Relaxed structures from a DFT study of these cases:
- a 2-atom Ta cluster on Si(111), with one CH3 on each top Si atom
- a single Ta adatom on Si(111), with one CH3 on each top Si atom
- a 3-atom Ta cluster on Si(111), with one CH3 on each top Si atom
- a 4-atom Ta cluster on Si(111), with one CH3 on each top Si atom
- a 5-atom Ta cluster on Si(111), with one CH3 on each top Si atom
- a 6-atom Ta cluster on Si(111), with one CH3 on each top Si atom

They can include metastable forms and reference structures, such as a clean host or a free molecule. Learned potentials proposed many of the starting structures, and made any amorphous part.

A slab (C9H36Si54Ta2, net moment 2 μB), relaxed in rev-vdW-DF2 with the first 27 atoms held:
101
Lattice="11.531 0 0 -5.7655 9.9861 0 0 0 29.4" pbc="T T F"
H 1.919 1.111 2
H 5.762 1.111 2
H 9.606 1.111 2
H -0.003 4.44 2
H 3.841 4.44 2
H 7.684 4.44 2
H -1.925 7.769 2
H 1.919 7.769 2
H 5.762 7.769 2
Si 1.919 1.111 3.496
Si 5.762 1.111 3.496
Si 9.606 1.111 3.496
Si -0.003 4.44 3.496
Si 3.841 4.44 3.496
Si 7.684 4.44 3.496
Si -1.925 7.769 3.496
Si 1.919 7.769 3.496
Si 5.762 7.769 3.496
Si 3.841 0.002 4.28
Si 7.684 0.002 4.28
Si 11.528 0.002 4.28
Si 1.919 3.33 4.28
Si 5.762 3.33 4.28
Si 9.606 3.33 4.28
Si -0.003 6.659 4.28
Si 3.841 6.659 4.28
Si 7.684 6.659 4.28
Si 3.843 0.001 6.637
Si 7.684 0.002 6.637
Si 11.528 0 6.636
Si 1.919 3.331 6.638
Si 5.764 3.332 6.636
Si 9.607 3.328 6.636
Si -0.004 6.659 6.637
Si 3.84 6.66 6.636
Si 7.682 6.655 6.633
Si -0.002 2.218 7.43
Si 3.843 2.222 7.426
Si 7.684 2.221 7.43
Si -1.927 5.548 7.424
Si 1.919 5.551 7.429
Si 5.76 5.55 7.432
Si -3.845 8.873 7.42
Si -0.002 8.877 7.431
Si 3.84 8.879 7.43
Si -0.018 2.229 9.789
Si 3.851 2.231 9.784
Si 7.683 2.223 9.788
Si -1.933 5.553 9.779
Si 1.921 5.554 9.785
Si 5.761 5.552 9.79
Si -3.846 8.87 9.774
Si -0.002 8.879 9.788
Si 3.84 8.881 9.788
Si 1.919 1.114 10.533
Si 5.764 1.109 10.587
Si 9.6 1.11 10.591
Si 3.838 4.446 10.59
Si 7.681 4.441 10.585
Si -0.007 4.452 10.566
Si -1.923 7.768 10.583
Si 1.92 7.771 10.586
Si 5.761 7.772 10.584
C 2.017 0.988 12.46
C 5.774 1.1 12.505
C 9.596 1.12 12.504
C -0.022 4.427 12.479
C 3.832 4.445 12.502
C 7.668 4.442 12.501
C -1.909 7.729 12.498
C 1.929 7.769 12.502
C 5.769 7.78 12.5
H 3.075 0.824 12.722
H 1.419 0.117 12.788
H -0.719 3.658 12.844
H 5.22 0.237 12.902
H 8.982 0.3 12.904
H 6.802 1.039 12.888
H 10.609 1.016 12.924
H 1.614 1.939 12.913
H 5.317 2.013 12.914
H 9.182 2.065 12.887
H 7.051 3.618 12.888
H 3.149 3.685 12.913
H 0.977 4.184 12.879
H 4.836 4.239 12.901
H 8.683 4.324 12.907
H -0.333 5.395 12.895
H 3.507 5.419 12.895
H 7.255 5.383 12.892
H -2.546 6.917 12.879
H 1.316 6.948 12.9
H 5.152 6.962 12.898
H -0.89 7.56 12.874
H 2.95 7.645 12.889
H 6.788 7.651 12.894
H -2.271 8.67 12.935
H 1.531 8.714 12.899
H 5.367 8.725 12.898
Ta 1.849 1.252 15.005
Ta 0.591 2.946 15.612

A slab (C9H36Si54Ta2), relaxed in PBEsol with the first 27 atoms held:
101
Lattice="11.531 0 0 -5.7655 9.9861 0 0 0 29.4" pbc="T T F"
H 1.919 1.111 2
H 5.762 1.111 2
H 9.606 1.111 2
H -0.003 4.44 2
H 3.841 4.44 2
H 7.684 4.44 2
H -1.925 7.769 2
H 1.919 7.769 2
H 5.762 7.769 2
Si 1.919 1.111 3.496
Si 5.762 1.111 3.496
Si 9.606 1.111 3.496
Si -0.003 4.44 3.496
Si 3.841 4.44 3.496
Si 7.684 4.44 3.496
Si -1.925 7.769 3.496
Si 1.919 7.769 3.496
Si 5.762 7.769 3.496
Si 3.841 0.002 4.28
Si 7.684 0.002 4.28
Si 11.528 0.002 4.28
Si 1.919 3.33 4.28
Si 5.762 3.33 4.28
Si 9.606 3.33 4.28
Si -0.003 6.659 4.28
Si 3.841 6.659 4.28
Si 7.684 6.659 4.28
Si 3.843 0.005 6.627
Si 7.687 0.003 6.633
Si -1.913 3.337 6.622
Si 1.916 3.311 6.614
Si 5.758 3.336 6.622
Si -0.006 6.673 6.629
Si 3.837 6.663 6.627
Si 7.682 6.662 6.625
Si 5.762 9.985 6.627
Si -0.004 2.213 7.413
Si 3.842 2.222 7.406
Si 7.69 2.234 7.38
Si 1.912 5.529 7.361
Si -1.925 5.556 7.404
Si 5.759 5.554 7.405
Si -3.844 8.881 7.407
Si -0.004 8.893 7.433
Si 3.844 8.882 7.426
Si 7.688 2.247 9.717
Si 1.915 5.46 9.689
Si -1.925 5.554 9.75
Si -0.028 2.185 9.764
Si 3.859 2.187 9.753
Si 5.758 5.548 9.752
Si -3.844 8.877 9.754
Si 0.002 8.863 9.803
Si 3.846 8.858 9.788
Si 1.925 7.687 10.434
Si 1.921 1.109 10.541
Si 5.828 1.113 10.545
Si 9.54 1.093 10.548
Si -0.021 4.411 10.526
Si 3.845 4.413 10.526
Si 7.684 4.455 10.544
Si -1.933 7.767 10.564
Si 5.779 7.762 10.559
C 1.978 1.124 12.445
C 9.559 1.278 12.442
C 5.812 1.498 12.411
H 5.92 2.598 12.408
C -0.044 4.43 12.433
C 3.759 4.525 12.429
C 1.899 7.585 12.354
C 7.663 4.516 12.454
C -1.925 7.787 12.47
C 5.829 7.79 12.461
H 9.713 2.365 12.582
H 1.997 6.546 12.704
Ta 1.83 9.795 12.722
H 2.667 0.351 12.821
H 4.822 1.256 12.83
H 2.327 2.101 12.815
H -1.063 4.236 12.803
H 2.736 4.322 12.786
H 6.631 4.583 12.833
H 0.263 5.408 12.834
H 8.207 5.407 12.808
H 4.048 5.533 12.765
H 6.515 7.021 12.848
H -1.464 8.716 12.848
H 6.177 8.772 12.819
H 10.448 0.772 12.851
H 0.985 0.932 12.882
H 8.127 3.628 12.911
H 0.619 3.657 12.853
H 4.43 3.804 12.92
H -1.337 6.946 12.87
H 4.835 7.614 12.903
H -2.946 7.715 12.877
H 0.914 7.902 12.859
H 2.791 8.049 12.961
H 6.509 1.246 13.377
H 8.76 1.162 13.378
Ta 1.83 9.819 15.009

A slab (C9H36Si54Ta2), relaxed in rev-vdW-DF2 with the first 27 atoms held:
101
Lattice="11.531 0 0 -5.7655 9.9861 0 0 0 29.4" pbc="T T F"
H 1.919 1.111 2
H 5.762 1.111 2
H 9.606 1.111 2
H -0.003 4.44 2
H 3.841 4.44 2
H 7.684 4.44 2
H -1.925 7.769 2
H 1.919 7.769 2
H 5.762 7.769 2
Si 1.919 1.111 3.496
Si 5.762 1.111 3.496
Si 9.606 1.111 3.496
Si -0.003 4.44 3.496
Si 3.841 4.44 3.496
Si 7.684 4.44 3.496
Si -1.925 7.769 3.496
Si 1.919 7.769 3.496
Si 5.762 7.769 3.496
Si 3.841 0.002 4.28
Si 7.684 0.002 4.28
Si 11.528 0.002 4.28
Si 1.919 3.33 4.28
Si 5.762 3.33 4.28
Si 9.606 3.33 4.28
Si -0.003 6.659 4.28
Si 3.841 6.659 4.28
Si 7.684 6.659 4.28
Si 3.842 0.005 6.638
Si 7.687 0.003 6.644
Si 11.528 0 6.638
Si -1.916 3.336 6.634
Si 1.917 3.314 6.624
Si 5.76 3.335 6.634
Si -0.007 6.671 6.639
Si 3.838 6.663 6.638
Si 7.682 6.662 6.637
Si -0.003 2.216 7.433
Si 3.842 2.223 7.427
Si 7.69 2.231 7.41
Si 1.912 5.531 7.385
Si -1.926 5.556 7.427
Si 5.76 5.553 7.43
Si -3.844 8.881 7.431
Si 3.844 8.881 7.448
Si -0.004 8.891 7.452
Si 1.914 5.471 9.722
Si -0.022 2.192 9.792
Si 3.861 2.193 9.783
Si 7.689 2.241 9.759
Si 5.759 5.548 9.788
Si -1.927 5.554 9.784
Si -3.844 8.88 9.788
Si 0 8.862 9.829
Si 3.846 8.86 9.82
Si 1.923 7.694 10.485
Si 1.925 1.113 10.58
Si 5.822 1.109 10.587
Si 9.554 1.095 10.587
Si -0.019 4.417 10.565
Si 3.84 4.42 10.567
Si 7.684 4.451 10.588
Si -1.932 7.767 10.602
Si 5.779 7.763 10.598
H 5.817 2.622 12.428
C 1.902 7.582 12.412
C 1.982 1.132 12.495
C 9.622 1.31 12.488
C 5.762 1.523 12.457
C -0.047 4.447 12.483
C 3.745 4.547 12.48
C 7.667 4.508 12.509
C -1.918 7.801 12.517
C 5.825 7.789 12.511
H 9.851 2.382 12.613
H 2.72 4.358 12.832
H 4.038 5.555 12.806
H 1.993 6.548 12.769
H 2.672 0.364 12.874
H 10.464 0.75 12.915
H 0.992 0.937 12.932
H 4.789 1.247 12.885
H 2.325 2.109 12.864
H 0.599 3.667 12.912
H -1.068 4.281 12.855
H 6.64 4.608 12.891
H 0.279 5.418 12.877
H 8.238 5.376 12.868
H -1.326 6.971 12.927
H 6.526 7.038 12.899
H 4.838 7.586 12.95
H -2.934 7.728 12.93
H 0.927 7.899 12.92
H -1.465 8.736 12.886
H 6.147 8.775 12.876
Ta 1.824 9.807 12.861
H 8.101 3.606 12.961
H 4.403 3.833 12.99
H 2.804 8.037 12.986
H 8.791 1.279 13.341
H 6.491 1.351 13.375
Ta 1.807 9.853 15.141

A slab (C9H36Si54Ta3, net moment 1 μB), relaxed in r2SCAN+rVV10 with the first 27 atoms held:
102
Lattice="11.531 0 0 -5.7655 9.9861 0 0 0 29.4" pbc="T T F"
H 1.919 1.111 2
H 5.762 1.111 2
H 9.606 1.111 2
H -0.003 4.44 2
H 3.841 4.44 2
H 7.684 4.44 2
H -1.925 7.769 2
H 1.919 7.769 2
H 5.762 7.769 2
Si 1.919 1.111 3.496
Si 5.762 1.111 3.496
Si 9.606 1.111 3.496
Si -0.003 4.44 3.496
Si 3.841 4.44 3.496
Si 7.684 4.44 3.496
Si -1.925 7.769 3.496
Si 1.919 7.769 3.496
Si 5.762 7.769 3.496
Si 3.841 0.002 4.28
Si 7.684 0.002 4.28
Si 11.528 0.002 4.28
Si 1.919 3.33 4.28
Si 5.762 3.33 4.28
Si 9.606 3.33 4.28
Si -0.003 6.659 4.28
Si 3.841 6.659 4.28
Si 7.684 6.659 4.28
Si 3.834 0.001 6.633
Si 7.683 0.004 6.633
Si 11.524 0.003 6.634
Si 1.913 3.33 6.633
Si 5.758 3.331 6.636
Si 9.603 3.331 6.633
Si -0.004 6.661 6.624
Si 3.84 6.662 6.634
Si 7.68 6.66 6.633
Si -0.01 2.222 7.429
Si 3.832 2.222 7.424
Si 7.678 2.224 7.428
Si -1.925 5.555 7.413
Si 1.911 5.554 7.416
Si 5.757 5.551 7.432
Si -3.854 8.879 7.429
Si -0.008 8.878 7.417
Si 3.835 8.881 7.43
Si -0.014 2.222 9.784
Si 3.82 2.222 9.779
Si 7.68 2.222 9.783
Si -1.918 5.562 9.761
Si 1.902 5.561 9.766
Si 5.762 5.557 9.791
Si -3.857 8.883 9.784
Si -0.01 8.871 9.767
Si 3.838 8.883 9.785
Si 5.743 1.106 10.546
Si 3.819 4.452 10.548
Si 1.901 1.114 10.592
Si 9.595 1.114 10.593
Si -0.011 4.443 10.575
Si 7.701 4.45 10.551
Si -1.937 7.775 10.576
Si 1.912 7.777 10.575
Si 5.753 7.774 10.595
C 5.716 1.03 12.453
C 1.889 1.097 12.497
C 9.584 1.123 12.499
C -0.011 4.442 12.481
C 3.707 4.476 12.455
C 7.787 4.491 12.455
C -1.951 7.763 12.483
C 1.891 7.785 12.482
C 5.729 7.761 12.501
H 6.255 0.142 12.796
H 4.674 0.996 12.802
H 6.248 1.959 12.843
H 4.212 3.535 12.843
H 8.344 3.621 12.819
H 2.657 4.464 12.756
H 6.723 4.481 12.847
H 4.208 5.379 12.832
H 8.276 5.411 12.784
H 2.442 0.238 12.883
H 10.13 0.266 12.899
H 0.869 1.032 12.879
H 8.567 1.092 12.898
H 2.351 1.993 12.92
H 10.057 2.027 12.887
H 0.595 3.622 12.872
H -1.023 4.321 12.873
H 0.389 5.377 12.877
H 6.264 6.899 12.908
H -1.337 6.951 12.877
H 2.504 6.976 12.886
H -2.966 7.635 12.863
H 0.877 7.659 12.865
H 4.704 7.71 12.873
H -1.565 8.701 12.886
H 2.286 8.725 12.872
H 6.184 8.665 12.909
Ta 5.657 1.926 14.857
Ta 6.892 4.016 14.918
Ta 4.489 4.066 14.863

A slab (C9H36Si54Ta3, net moment 1 μB), relaxed in r2SCAN+rVV10 with the first 27 atoms held:
102
Lattice="11.531 0 0 -5.7655 9.9861 0 0 0 29.4" pbc="T T F"
H 1.919 1.111 2
H 5.762 1.111 2
H 9.606 1.111 2
H -0.003 4.44 2
H 3.841 4.44 2
H 7.684 4.44 2
H -1.925 7.769 2
H 1.919 7.769 2
H 5.762 7.769 2
Si 1.919 1.111 3.496
Si 5.762 1.111 3.496
Si 9.606 1.111 3.496
Si -0.003 4.44 3.496
Si 3.841 4.44 3.496
Si 7.684 4.44 3.496
Si -1.925 7.769 3.496
Si 1.919 7.769 3.496
Si 5.762 7.769 3.496
Si 3.841 0.002 4.28
Si 7.684 0.002 4.28
Si 11.528 0.002 4.28
Si 1.919 3.33 4.28
Si 5.762 3.33 4.28
Si 9.606 3.33 4.28
Si -0.003 6.659 4.28
Si 3.841 6.659 4.28
Si 7.684 6.659 4.28
Si 3.841 0.002 6.627
Si 7.683 0.006 6.63
Si 11.528 0 6.627
Si 1.92 3.334 6.624
Si 5.764 3.331 6.63
Si 9.606 3.329 6.63
Si -3.845 6.66 6.627
Si 0 6.657 6.623
Si 3.837 6.659 6.623
Si 0.001 2.222 7.402
Si 3.84 2.224 7.404
Si 7.684 2.223 7.425
Si 1.919 5.549 7.416
Si -1.92 5.55 7.403
Si 5.759 5.553 7.399
Si -3.846 8.878 7.408
Si -0.002 8.874 7.4
Si 3.838 8.876 7.402
Si 0.009 2.225 9.749
Si -1.911 5.556 9.749
Si 5.752 5.557 9.745
Si 0.002 8.867 9.745
Si 3.837 8.865 9.747
Si 3.833 2.228 9.751
Si 7.685 2.228 9.784
Si 1.919 5.547 9.768
Si -3.845 8.878 9.757
Si 1.922 1.108 10.549
Si 5.75 1.1 10.51
Si 9.622 1.101 10.507
Si 7.685 4.471 10.516
Si -1.923 7.771 10.548
Si 5.763 7.772 10.548
Si -0.003 4.436 10.557
Si 3.845 4.441 10.556
Si 1.918 7.766 10.555
C 5.675 1.062 12.421
C 9.697 1.053 12.419
C 7.687 4.583 12.423
C 1.939 1.112 12.459
C 0.004 4.409 12.462
C 3.869 4.461 12.461
C -1.927 7.764 12.458
C 1.889 7.764 12.46
C 5.751 7.789 12.458
H 10.36 0.248 12.744
H 8.099 5.544 12.74
H 6.296 0.227 12.792
H 2.508 0.264 12.845
H 4.642 0.941 12.757
H 8.648 0.854 12.794
H 2.393 2.027 12.845
H 10.055 2.03 12.784
H 6.085 2.05 12.796
H 0.671 3.628 12.832
H 8.343 3.746 12.81
H 6.66 4.467 12.799
H 4.212 5.429 12.831
H 0.878 7.577 12.827
H -2.946 7.712 12.846
H 4.732 7.732 12.846
H 6.208 8.703 12.841
H 0.929 1.046 12.865
H 4.54 3.699 12.87
H -0.99 4.212 12.875
H 2.873 4.285 12.871
H 0.352 5.36 12.869
H -1.372 6.909 12.851
H 6.31 6.945 12.865
H 2.535 6.982 12.863
H -1.467 8.669 12.857
H 2.216 8.719 12.883
Ta 6.485 1.491 14.799
Ta 8.926 1.505 14.803
Ta 7.704 3.585 14.834

A slab (C9H36Si54Ta3, net moment 1 μB), relaxed in r2SCAN+rVV10 with the first 27 atoms held:
102
Lattice="11.531 0 0 -5.7655 9.9861 0 0 0 29.4" pbc="T T F"
H 1.919 1.111 2
H 5.762 1.111 2
H 9.606 1.111 2
H -0.003 4.44 2
H 3.841 4.44 2
H 7.684 4.44 2
H -1.925 7.769 2
H 1.919 7.769 2
H 5.762 7.769 2
Si 1.919 1.111 3.496
Si 5.762 1.111 3.496
Si 9.606 1.111 3.496
Si -0.003 4.44 3.496
Si 3.841 4.44 3.496
Si 7.684 4.44 3.496
Si -1.925 7.769 3.496
Si 1.919 7.769 3.496
Si 5.762 7.769 3.496
Si 3.841 0.002 4.28
Si 7.684 0.002 4.28
Si 11.528 0.002 4.28
Si 1.919 3.33 4.28
Si 5.762 3.33 4.28
Si 9.606 3.33 4.28
Si -0.003 6.659 4.28
Si 3.841 6.659 4.28
Si 7.684 6.659 4.28
Si 3.838 0.001 6.628
Si 7.686 0.001 6.628
Si 11.528 0.002 6.628
Si 1.916 3.33 6.628
Si 5.762 3.33 6.631
Si 9.606 3.328 6.628
Si -0.002 6.66 6.618
Si 3.843 6.661 6.629
Si 7.684 6.66 6.628
Si -0.004 2.22 7.412
Si 3.837 2.22 7.405
Si 7.684 2.22 7.41
Si 5.764 5.549 7.411
Si -1.92 5.551 7.395
Si 1.917 5.552 7.397
Si -3.849 8.878 7.412
Si -0.004 8.875 7.397
Si 3.842 8.879 7.413
Si -1.911 5.558 9.739
Si 1.905 5.557 9.742
Si -0.002 8.862 9.742
Si -0.009 2.218 9.763
Si 3.825 2.216 9.757
Si 7.686 2.216 9.763
Si 5.766 5.556 9.764
Si -3.85 8.879 9.763
Si 3.844 8.878 9.764
Si 5.75 1.094 10.505
Si -0.004 4.437 10.544
Si 3.827 4.449 10.504
Si 7.707 4.446 10.506
Si -1.928 7.77 10.544
Si 1.921 7.77 10.544
Si 1.908 1.108 10.562
Si 9.604 1.108 10.563
Si 5.762 7.77 10.563
C 5.722 1.01 12.417
C 3.746 4.487 12.419
C 7.803 4.49 12.417
C 1.908 1.097 12.469
C 9.603 1.12 12.471
C 0.014 4.441 12.452
C -1.932 7.758 12.452
C 1.91 7.784 12.452
C 5.754 7.762 12.471
H 2.702 4.467 12.744
H 8.274 5.42 12.744
H 6.278 0.131 12.758
H 4.68 0.958 12.761
H 6.247 1.953 12.783
H 4.275 3.549 12.781
H 0.634 3.629 12.838
H 8.38 3.626 12.769
H 6.733 4.457 12.792
H 0.41 5.382 12.84
H 4.246 5.401 12.773
H -1.31 6.95 12.843
H -2.944 7.625 12.839
H 0.901 7.647 12.844
H 2.297 8.731 12.835
H 2.475 0.247 12.855
H 10.162 0.271 12.87
H 0.892 1.02 12.859
H 8.588 1.075 12.876
H 2.359 2.003 12.884
H 10.066 2.031 12.856
H -0.99 4.31 12.857
H 6.311 6.912 12.875
H 2.537 6.986 12.855
H 4.734 7.696 12.857
H -1.548 8.698 12.851
H 6.199 8.676 12.87
Ta 5.718 1.918 14.788
Ta 6.944 4.004 14.829
Ta 4.526 4.055 14.789

A slab (C9H36Si54Ta3, net moment 1 μB), relaxed in r2SCAN+rVV10 with the first 27 atoms held:
102
Lattice="11.531 0 0 -5.7655 9.9861 0 0 0 29.4" pbc="T T F"
H 1.919 1.111 2
H 5.762 1.111 2
H 9.606 1.111 2
H -0.003 4.44 2
H 3.841 4.44 2
H 7.684 4.44 2
H -1.925 7.769 2
H 1.919 7.769 2
H 5.762 7.769 2
Si 1.919 1.111 3.496
Si 5.762 1.111 3.496
Si 9.606 1.111 3.496
Si -0.003 4.44 3.496
Si 3.841 4.44 3.496
Si 7.684 4.44 3.496
Si -1.925 7.769 3.496
Si 1.919 7.769 3.496
Si 5.762 7.769 3.496
Si 3.841 0.002 4.28
Si 7.684 0.002 4.28
Si 11.528 0.002 4.28
Si 1.919 3.33 4.28
Si 5.762 3.33 4.28
Si 9.606 3.33 4.28
Si -0.003 6.659 4.28
Si 3.841 6.659 4.28
Si 7.684 6.659 4.28
Si 0 0.003 6.628
Si 7.684 0.003 6.649
Si 1.908 3.339 6.598
Si 5.765 3.325 6.631
Si 9.6 3.326 6.633
Si -0.001 6.667 6.633
Si 3.844 6.663 6.627
Si 7.684 6.657 6.624
Si -1.918 9.981 6.633
Si 0.004 2.229 7.386
Si 3.821 2.226 7.359
Si 1.921 5.545 7.383
Si 5.764 5.547 7.403
Si -1.925 5.551 7.401
Si -3.845 8.873 7.407
Si 3.849 8.88 7.424
Si 7.682 2.22 7.455
Si 0.001 8.879 7.462
Si 0.016 2.223 9.722
Si 3.83 2.223 9.678
Si -1.917 5.547 9.748
Si 1.926 5.535 9.717
Si 5.752 5.553 9.748
Si 7.692 2.248 9.843
Si -3.857 8.875 9.754
Si 3.842 8.883 9.779
Si -0.017 8.86 9.855
Si 1.928 1.109 10.521
Si 0.009 4.439 10.519
Si 3.84 4.422 10.519
Si 5.72 1.139 10.565
Si 9.633 1.107 10.561
Si 7.682 4.481 10.564
Si -1.955 7.749 10.569
Si 1.954 7.748 10.566
Si 5.76 7.763 10.558
C 1.868 1.035 12.426
C 10.044 1.181 12.425
C 5.208 1.427 12.4
H 4.266 1.969 12.409
C 3.875 4.413 12.425
C 0.003 4.537 12.424
C 2.181 7.418 12.434
C 7.707 4.562 12.476
H 3.262 7.351 12.547
C -2.012 7.7 12.481
C 5.803 7.688 12.473
H 10.672 0.305 12.572
Ta 7.638 1.498 12.59
Ta 0.672 9.31 12.589
H 1.081 0.352 12.742
H -0.894 2.055 12.687
H -0.13 5.573 12.74
H 2.797 0.659 12.849
H 3.132 3.731 12.841
H 4.855 4.106 12.792
H 3.67 5.401 12.829
H 7.317 5.523 12.817
H 1.742 6.474 12.754
H 5.444 6.721 12.828
H -2.651 6.888 12.827
H 6.82 7.821 12.845
H 1.659 2.008 12.874
H -0.814 3.967 12.864
H 0.938 4.173 12.853
H 8.716 4.459 12.877
H -1.031 7.504 12.942
H 5.18 8.451 12.943
H -2.398 8.627 12.906
H 7.066 3.815 12.979
H 4.937 0.54 13.113
H 5.822 2.095 13.147
H 9.335 0.978 13.356
H 2.01 8.161 13.357
Ta 7.338 0.241 14.716

A slab (C9H36Si54Ta3, net moment 1 μB), relaxed in r2SCAN+rVV10 with the first 27 atoms held:
102
Lattice="11.531 0 0 -5.7655 9.9861 0 0 0 29.4" pbc="T T F"
H 1.919 1.111 2
H 5.762 1.111 2
H 9.606 1.111 2
H -0.003 4.44 2
H 3.841 4.44 2
H 7.684 4.44 2
H -1.925 7.769 2
H 1.919 7.769 2
H 5.762 7.769 2
Si 1.919 1.111 3.496
Si 5.762 1.111 3.496
Si 9.606 1.111 3.496
Si -0.003 4.44 3.496
Si 3.841 4.44 3.496
Si 7.684 4.44 3.496
Si -1.925 7.769 3.496
Si 1.919 7.769 3.496
Si 5.762 7.769 3.496
Si 3.841 0.002 4.28
Si 7.684 0.002 4.28
Si 11.528 0.002 4.28
Si 1.919 3.33 4.28
Si 5.762 3.33 4.28
Si 9.606 3.33 4.28
Si -0.003 6.659 4.28
Si 3.841 6.659 4.28
Si 7.684 6.659 4.28
Si 3.838 0.004 6.626
Si 7.672 0.003 6.63
Si 11.518 0.009 6.633
Si -1.918 3.337 6.636
Si 1.932 3.318 6.625
Si 5.741 3.34 6.631
Si -3.845 6.668 6.63
Si 0.008 6.652 6.619
Si 3.844 6.663 6.627
Si 0.005 2.23 7.415
Si 3.846 2.21 7.447
Si 7.669 2.235 7.393
Si 1.931 5.536 7.392
Si -1.918 5.561 7.405
Si 5.766 5.559 7.416
Si -3.855 8.887 7.413
Si -0.011 8.868 7.387
Si 3.826 8.882 7.413
Si 7.662 2.213 9.734
Si 1.961 5.533 9.733
Si 0.028 8.925 9.723
Si 0.01 2.247 9.761
Si 3.873 2.187 9.81
Si -1.894 5.577 9.752
Si 5.769 5.551 9.769
Si -3.844 8.9 9.765
Si 3.852 8.909 9.767
Si 0.024 4.466 10.541
Si 7.714 4.468 10.538
Si -1.899 7.81 10.518
Si 1.912 7.756 10.506
Si 5.766 7.779 10.543
Si 1.916 1.131 10.568
Si 9.652 1.138 10.574
Si 3.863 4.419 10.558
Si 5.744 1.061 10.744
Ta 7.843 1.907 12.319
C 0.018 4.503 12.443
C 1.782 7.819 12.383
C -1.943 7.889 12.432
C 1.872 1.144 12.472
C 3.877 4.44 12.461
C 7.709 4.699 12.454
C 5.678 7.851 12.455
H 8.144 5.685 12.639
H 0.689 7.768 12.613
H -1.582 8.883 12.749
Ta 3.086 9.617 12.661
H 0.841 1.071 12.83
H 4.554 3.666 12.83
H -0.994 4.377 12.827
H 4.211 5.404 12.85
H 0.411 5.452 12.809
H 4.671 7.576 12.807
H -2.963 7.81 12.815
H 5.922 8.859 12.804
H 2.444 0.316 12.892
H 2.3 2.07 12.859
H 0.632 3.7 12.854
H 2.883 4.244 12.867
H 6.704 4.692 12.877
H 2.199 6.961 12.918
H -1.338 7.116 12.909
H 6.362 7.157 12.948
Ta 0.686 9.975 13.041
H 8.366 4.038 13.053
H -1.227 2.392 13.705
C 9.485 1.698 13.902
H 10.066 0.724 14.028
H 6.881 2.724 14.207
C 6.291 1.784 14.333
H 2.241 9.396 14.332
H 5.252 2.124 14.393
H 9.113 1.862 14.917
H 6.611 1.456 15.332

A slab (C9H36Si54Ta3, net moment 1 μB), relaxed in PBEsol with the first 27 atoms held:
102
Lattice="11.531 0 0 -5.7655 9.9861 0 0 0 29.4" pbc="T T F"
H 1.919 1.111 2
H 5.762 1.111 2
H 9.606 1.111 2
H -0.003 4.44 2
H 3.841 4.44 2
H 7.684 4.44 2
H -1.925 7.769 2
H 1.919 7.769 2
H 5.762 7.769 2
Si 1.919 1.111 3.496
Si 5.762 1.111 3.496
Si 9.606 1.111 3.496
Si -0.003 4.44 3.496
Si 3.841 4.44 3.496
Si 7.684 4.44 3.496
Si -1.925 7.769 3.496
Si 1.919 7.769 3.496
Si 5.762 7.769 3.496
Si 3.841 0.002 4.28
Si 7.684 0.002 4.28
Si 11.528 0.002 4.28
Si 1.919 3.33 4.28
Si 5.762 3.33 4.28
Si 9.606 3.33 4.28
Si -0.003 6.659 4.28
Si 3.841 6.659 4.28
Si 7.684 6.659 4.28
Si 3.841 0.003 6.625
Si 7.683 0.003 6.627
Si 11.527 0.001 6.625
Si 1.919 3.334 6.622
Si 5.764 3.331 6.627
Si 9.606 3.329 6.627
Si 0 6.656 6.622
Si 3.836 6.658 6.622
Si 7.685 6.658 6.625
Si 0.001 2.222 7.399
Si 3.839 2.224 7.4
Si 7.684 2.221 7.414
Si -1.921 5.549 7.4
Si 1.919 5.549 7.416
Si 5.759 5.552 7.398
Si -3.847 8.878 7.401
Si -0.004 8.874 7.398
Si 3.838 8.875 7.4
Si 0.004 2.227 9.745
Si 3.832 2.23 9.746
Si -1.912 5.552 9.747
Si 5.753 5.553 9.744
Si -3.847 8.879 9.747
Si -0.001 8.869 9.743
Si 3.837 8.867 9.746
Si 7.684 2.222 9.766
Si 1.919 5.55 9.769
Si 1.92 1.109 10.539
Si 5.748 1.104 10.506
Si 9.619 1.103 10.507
Si 7.685 4.457 10.508
Si -1.927 7.77 10.539
Si 5.764 7.771 10.539
Si -0.003 4.436 10.555
Si 3.844 4.441 10.554
Si 1.916 7.771 10.554
C 1.936 1.105 12.448
C 5.682 1.06 12.416
C 9.684 1.061 12.417
C 7.681 4.533 12.418
C -1.939 7.757 12.447
C 5.761 7.785 12.447
C 0.005 4.404 12.459
C 3.867 4.465 12.458
C 1.883 7.776 12.458
H 10.346 0.241 12.745
H 4.638 0.915 12.745
H 6.333 0.229 12.777
H 2.537 0.265 12.832
H 8.601 0.87 12.788
H 2.362 2.041 12.842
H 10.053 2.048 12.786
H 6.078 2.086 12.793
H 0.729 3.656 12.823
H 8.368 3.674 12.791
H 6.637 4.388 12.78
H 4.154 5.464 12.823
H 8.083 5.506 12.751
H -1.345 6.918 12.841
H 0.874 7.522 12.822
H -2.967 7.659 12.831
H 4.738 7.688 12.842
H 6.189 8.725 12.832
H 0.917 1.002 12.852
H 4.588 3.74 12.88
H -0.983 4.139 12.879
H 2.872 4.232 12.87
H 0.299 5.382 12.871
H 2.582 7.031 12.869
H 6.359 6.954 12.851
H -1.517 8.69 12.853
H 2.148 8.762 12.883
Ta 6.463 1.522 14.719
Ta 8.89 1.501 14.72
Ta 7.692 3.616 14.723
